Relaxed structures: Pnma PbCl2(001) on Pmn21 Te2SO7(110)

3 cells of PbCl2(001) on 2 of Te2SO7(110), with [010] along [001]; the film is strained by +1.6% and −1.1% in the plane and −0.2% along its normal. The learned potential PET-MAD placed the film on the substrate, for up to three pairs of terminations. DFT then relaxed up to 6 Å on each side of the interface, with the rest of the substrate held and the rest of the film rigid, and the same atoms of each slab alone.

The strained slab of Pnma PbCl2(001) alone (48 Cl and 24 Pb atoms), relaxed in r2SCAN+rVV10:
72
Lattice="4.5979 0 0 0 22.4411 0 0 0 30.24" pbc="T T F"
Cl 1.05 5.223 6.831
Cl 1.048 12.707 6.833
Cl 1.053 20.186 6.831
Cl 3.351 2.55 7.51
Cl 3.347 10.03 7.51
Cl 3.35 17.514 7.512
Pb 3.341 6.921 7.597
Pb 3.343 14.401 7.6
Pb 3.346 21.879 7.596
Cl 1.051 0.433 9.016
Pb 1.043 3.385 9.027
Cl 1.045 7.917 9.018
Pb 1.041 10.869 9.028
Cl 1.051 15.398 9.018
Pb 1.043 18.349 9.028
Cl 3.348 5.369 9.82
Cl 3.35 12.85 9.821
Cl 3.352 20.33 9.819
Cl 3.356 1.535 11.394
Cl 3.355 9.013 11.396
Cl 3.352 16.495 11.397
Pb 1.053 7.103 11.998
Pb 1.053 14.583 11.998
Pb 1.053 22.063 11.998
Cl 1.053 4.072 12.184
Cl 1.053 11.552 12.184
Cl 1.053 19.032 12.184
Cl 3.355 6.214 13.542
Cl 3.355 13.695 13.542
Cl 3.355 21.175 13.542
Pb 3.349 3.188 13.725
Pb 3.349 10.668 13.725
Pb 3.349 18.149 13.725
Cl 1.053 1.263 14.336
Cl 1.053 8.744 14.336
Cl 1.053 16.224 14.336
Cl 1.056 5.005 15.905
Cl 1.056 12.485 15.905
Cl 1.056 19.966 15.905
Pb 3.358 6.931 16.514
Pb 3.358 14.411 16.514
Pb 3.358 21.891 16.514
Cl 3.358 2.476 16.697
Cl 3.358 9.956 16.697
Cl 3.358 17.437 16.697
Cl 1.057 0.339 18.056
Cl 1.057 7.82 18.056
Cl 1.057 15.3 18.056
Pb 1.061 3.363 18.242
Pb 1.061 10.844 18.242
Pb 1.061 18.324 18.242
Cl 3.358 5.277 18.841
Cl 3.358 12.758 18.841
Cl 3.358 20.238 18.841
Cl 3.353 1.639 20.423
Cl 3.353 9.12 20.423
Cl 3.353 16.6 20.423
Cl 1.052 4.189 21.222
Pb 1.045 7.139 21.218
Cl 1.052 11.669 21.222
Pb 1.045 14.619 21.218
Cl 1.052 19.15 21.222
Pb 1.045 22.1 21.218
Pb 3.346 3.193 22.643
Pb 3.346 10.673 22.643
Pb 3.346 18.153 22.643
Cl 3.352 6.301 22.732
Cl 3.352 13.781 22.732
Cl 3.352 21.262 22.732
Cl 1.053 1.499 23.409
Cl 1.053 8.979 23.409
Cl 1.053 16.46 23.409
